Relaxed structures: P63/mmc Mg(0001) on F-43m ScPtSb(110)

16 cells of Mg(0001) on 5 of ScPtSb(110), with [11-20] along [001]; the film is strained by +2.9% and +0.9% in the plane and −0.9% along its normal. The learned potential PET-MAD placed the film on the substrate, for up to three pairs of terminations. DFT then relaxed up to 6 Å on each side of the interface, with the rest of the substrate held and the rest of the film rigid, and the same atoms of each slab alone.

The interface (Mg80Pt50Sb50Sc50), relaxed in r2SCAN+rVV10:
230
Lattice="0 6.3384 0 -22.4098 0 0 0 0 46.08" pbc="T T F"
Sb -20.166 6.236 6.522
Sb -15.684 6.236 6.522
Sb -11.202 6.236 6.522
Sb -6.72 6.236 6.522
Sb -2.238 6.236 6.522
Sc -20.166 3.084 6.802
Sc -15.684 3.084 6.802
Sc -11.202 3.084 6.802
Sc -6.72 3.084 6.802
Sc -2.238 3.084 6.802
Pt -17.927 1.497 6.884
Pt -13.444 1.497 6.884
Pt -8.963 1.497 6.884
Pt -4.481 1.497 6.884
Pt 0.001 1.497 6.884
Sc -17.927 6.318 8.934
Sc -13.445 6.318 8.934
Sc -8.963 6.318 8.934
Sc -4.481 6.318 8.934
Sc 0.001 6.318 8.934
Sb -17.928 3.183 8.954
Sb -13.446 3.183 8.954
Sb -8.964 3.183 8.954
Sb -4.482 3.183 8.954
Sb 0 3.183 8.954
Pt -20.172 4.739 8.951
Pt -15.69 4.739 8.951
Pt -11.208 4.739 8.951
Pt -6.726 4.739 8.951
Pt -2.244 4.739 8.951
Sb -20.169 0 11.186
Sb -15.687 0 11.186
Sb -11.205 0 11.186
Sb -6.723 0 11.186
Sb -2.241 0 11.186
Pt -17.928 1.585 11.186
Pt -13.446 1.585 11.186
Pt -8.964 1.585 11.186
Pt -4.482 1.585 11.186
Pt 0 1.585 11.186
Sc -20.169 3.169 11.186
Sc -15.687 3.169 11.186
Sc -11.205 3.169 11.186
Sc -6.723 3.169 11.186
Sc -2.241 3.169 11.186
Sc -17.928 0 13.427
Sc -13.446 0 13.427
Sc -8.964 0 13.427
Sc -4.482 0 13.427
Sc 0 0 13.427
Sb -17.928 3.169 13.427
Sb -13.446 3.169 13.427
Sb -8.964 3.169 13.427
Sb -4.482 3.169 13.427
Sb 0 3.169 13.427
Pt -20.169 4.754 13.427
Pt -15.687 4.754 13.427
Pt -11.205 4.754 13.427
Pt -6.723 4.754 13.427
Pt -2.241 4.754 13.427
Sb -20.169 0 15.668
Sb -15.687 0 15.668
Sb -11.205 0 15.668
Sb -6.723 0 15.668
Sb -2.241 0 15.668
Pt -17.928 1.585 15.668
Pt -13.446 1.585 15.668
Pt -8.964 1.585 15.668
Pt -4.482 1.585 15.668
Pt 0 1.585 15.668
Sc -20.169 3.169 15.668
Sc -15.687 3.169 15.668
Sc -11.205 3.169 15.668
Sc -6.723 3.169 15.668
Sc -2.241 3.169 15.668
Sc -17.928 0 17.909
Sc -13.446 0 17.909
Sc -8.964 0 17.909
Sc -4.482 0 17.909
Sc 0 0 17.909
Sb -17.928 3.169 17.909
Sb -13.446 3.169 17.909
Sb -8.964 3.169 17.909
Sb -4.482 3.169 17.909
Sb 0 3.169 17.909
Pt -20.169 4.754 17.909
Pt -15.687 4.754 17.909
Pt -11.205 4.754 17.909
Pt -6.723 4.754 17.909
Pt -2.241 4.754 17.909
Sb -20.169 0 20.15
Sb -15.687 0 20.15
Sb -11.205 0 20.15
Sb -6.723 0 20.15
Sb -2.241 0 20.15
Pt -17.928 1.585 20.15
Pt -13.446 1.585 20.15
Pt -8.964 1.585 20.15
Pt -4.482 1.585 20.15
Pt 0 1.585 20.15
Sc -20.169 3.169 20.15
Sc -15.687 3.169 20.15
Sc -11.205 3.169 20.15
Sc -6.723 3.169 20.15
Sc -2.241 3.169 20.15
Sc -17.927 6.277 22.347
Sc -8.97 0.029 22.396
Sc -4.476 0.027 22.392
Sb -17.929 3.123 22.393
Sb -13.434 3.156 22.386
Sb -8.96 3.209 22.375
Sb -4.487 3.21 22.372
Sb -0.008 3.157 22.386
Pt -20.167 4.706 22.39
Pt -15.687 4.705 22.385
Pt -11.205 4.761 22.41
Pt -6.724 4.792 22.402
Pt -2.239 4.76 22.405
Sc -22.403 6.307 22.369
Sc -13.45 6.307 22.369
Pt -22.395 1.526 24.548
Pt -13.457 1.524 24.549
Sb -2.255 0.025 24.643
Sb -6.724 0.096 24.615
Pt -17.928 1.467 24.553
Pt -8.972 1.665 24.584
Pt -4.476 1.661 24.576
Sc -15.697 3.088 24.633
Sb -20.151 6.237 24.629
Sb -15.703 6.236 24.62
Sb -11.188 0.025 24.656
Sc -20.156 3.098 24.653
Sc -11.217 3.237 24.688
Sc -2.229 3.231 24.676
Sc -6.723 3.277 24.672
Sc -22.314 6.137 26.701
Sc -13.546 6.166 26.714
Sc -8.969 0.174 26.834
Sc -4.471 0.172 26.821
Sb -0.078 2.997 26.85
Sc -17.923 6.085 26.776
Sb -17.919 2.817 26.907
Sb -13.366 3.005 26.853
Sb -8.949 3.284 26.883
Sb -4.496 3.269 26.876
Pt -6.714 5.008 26.931
Pt -20.105 4.55 27.033
Pt -15.738 4.562 26.959
Pt -2.279 4.952 27.047
Pt -11.183 4.968 27.089
Mg -20.688 2.643 29.106
Mg -15.261 2.674 29.062
Mg -6.758 0.326 29.219
Mg -1.385 0.607 29.207
Mg -6.755 3.603 29.225
Mg -12.13 0.665 29.25
Mg -15.303 5.823 29.305
Mg -12.284 3.934 29.387
Mg -1.24 3.906 29.36
Mg -18.002 4.384 29.361
Mg -3.924 5.207 29.436
Mg -20.699 5.821 29.353
Mg -17.987 1.162 29.526
Mg -9.43 2.038 29.47
Mg -4.064 2.01 29.482
Mg -9.591 5.229 29.458
Mg -14.147 0.878 31.771
Mg -11.363 2.314 31.844
Mg -0.162 2.26 31.786
Mg -14.177 4.041 31.824
Mg -0.178 5.434 31.846
Mg -8.541 0.576 31.934
Mg -2.952 0.587 31.932
Mg -19.783 0.809 31.927
Mg -5.845 2.178 31.877
Mg -16.911 2.53 31.882
Mg -8.557 3.801 31.905
Mg -2.984 3.768 31.919
Mg -19.783 3.957 31.866
Mg -5.771 5.348 31.914
Mg -16.969 5.656 31.943
Mg -11.376 5.491 31.969
Mg -17.946 0.714 34.448
Mg -12.343 0.714 34.448
Mg -6.741 0.714 34.448
Mg -1.139 0.714 34.448
Mg -20.747 2.298 34.448
Mg -15.145 2.298 34.448
Mg -9.542 2.298 34.448
Mg -3.94 2.298 34.448
Mg -17.946 3.883 34.448
Mg -12.343 3.883 34.448
Mg -6.741 3.883 34.448
Mg -1.139 3.883 34.448
Mg -20.747 5.468 34.448
Mg -15.145 5.468 34.448
Mg -9.542 5.468 34.448
Mg -3.94 5.468 34.448
Mg -19.797 0.71 37.021
Mg -14.195 0.71 37.021
Mg -8.592 0.71 37.021
Mg -2.99 0.71 37.021
Mg -16.996 2.295 37.021
Mg -11.393 2.295 37.021
Mg -5.791 2.295 37.021
Mg -0.188 2.295 37.021
Mg -19.797 3.88 37.021
Mg -14.195 3.88 37.021
Mg -8.592 3.88 37.021
Mg -2.99 3.88 37.021
Mg -16.996 5.464 37.021
Mg -11.393 5.464 37.021
Mg -5.791 5.464 37.021
Mg -0.188 5.464 37.021
Mg -17.946 0.714 39.612
Mg -12.344 0.714 39.612
Mg -6.741 0.714 39.612
Mg -1.139 0.714 39.612
Mg -20.747 2.298 39.612
Mg -15.145 2.298 39.612
Mg -9.542 2.298 39.612
Mg -3.94 2.298 39.612
Mg -17.946 3.883 39.612
Mg -12.344 3.883 39.612
Mg -6.741 3.883 39.612
Mg -1.139 3.883 39.612
Mg -20.747 5.467 39.612
Mg -15.145 5.467 39.612
Mg -9.542 5.467 39.612
Mg -3.94 5.467 39.612

The strained slab of P63/mmc Mg(0001) alone (Mg80), relaxed in r2SCAN+rVV10:
80
Lattice="0 6.3384 0 -22.4098 0 0 0 0 24" pbc="T T F"
Mg -17.942 0.718 6.844
Mg -12.34 0.719 6.839
Mg -6.737 0.718 6.839
Mg -1.137 0.721 6.84
Mg -20.745 2.304 6.841
Mg -15.141 2.304 6.838
Mg -9.54 2.302 6.84
Mg -3.937 2.305 6.838
Mg -17.943 3.887 6.838
Mg -12.341 3.89 6.839
Mg -6.738 3.887 6.84
Mg -1.136 3.89 6.837
Mg -20.745 5.474 6.84
Mg -15.143 5.474 6.838
Mg -9.539 5.471 6.841
Mg -3.938 5.474 6.841
Mg -19.785 0.716 9.43
Mg -14.183 0.714 9.428
Mg -8.578 0.717 9.429
Mg -2.976 0.717 9.43
Mg -16.985 2.297 9.427
Mg -11.381 2.301 9.429
Mg -5.777 2.301 9.43
Mg -0.177 2.302 9.43
Mg -19.785 3.886 9.43
Mg -14.183 3.884 9.43
Mg -8.579 3.886 9.43
Mg -2.976 3.886 9.428
Mg -16.984 5.466 9.431
Mg -11.381 5.47 9.429
Mg -5.779 5.471 9.431
Mg -0.175 5.471 9.429
Mg -17.947 0.717 11.999
Mg -12.345 0.717 11.999
Mg -6.742 0.717 11.999
Mg -1.14 0.717 11.999
Mg -20.748 2.302 11.999
Mg -15.146 2.302 11.999
Mg -9.543 2.302 11.999
Mg -3.941 2.302 11.999
Mg -17.947 3.886 11.999
Mg -12.345 3.886 11.999
Mg -6.742 3.886 11.999
Mg -1.14 3.886 11.999
Mg -20.748 5.471 11.999
Mg -15.146 5.471 11.999
Mg -9.543 5.471 11.999
Mg -3.941 5.471 11.999
Mg -19.798 0.714 14.572
Mg -14.196 0.714 14.572
Mg -8.593 0.714 14.572
Mg -2.991 0.714 14.572
Mg -16.997 2.298 14.572
Mg -11.394 2.298 14.572
Mg -5.792 2.298 14.572
Mg -0.19 2.298 14.572
Mg -19.798 3.883 14.572
Mg -14.196 3.883 14.572
Mg -8.593 3.883 14.572
Mg -2.991 3.883 14.572
Mg -16.997 5.468 14.572
Mg -11.394 5.468 14.572
Mg -5.792 5.468 14.572
Mg -0.19 5.468 14.572
Mg -17.947 0.717 17.163
Mg -12.345 0.717 17.163
Mg -6.742 0.717 17.163
Mg -1.14 0.717 17.163
Mg -20.748 2.301 17.163
Mg -15.146 2.301 17.163
Mg -9.543 2.301 17.163
Mg -3.941 2.301 17.163
Mg -17.947 3.886 17.163
Mg -12.345 3.886 17.163
Mg -6.742 3.886 17.163
Mg -1.14 3.886 17.163
Mg -20.748 5.471 17.163
Mg -15.146 5.471 17.163
Mg -9.543 5.471 17.163
Mg -3.941 5.471 17.163
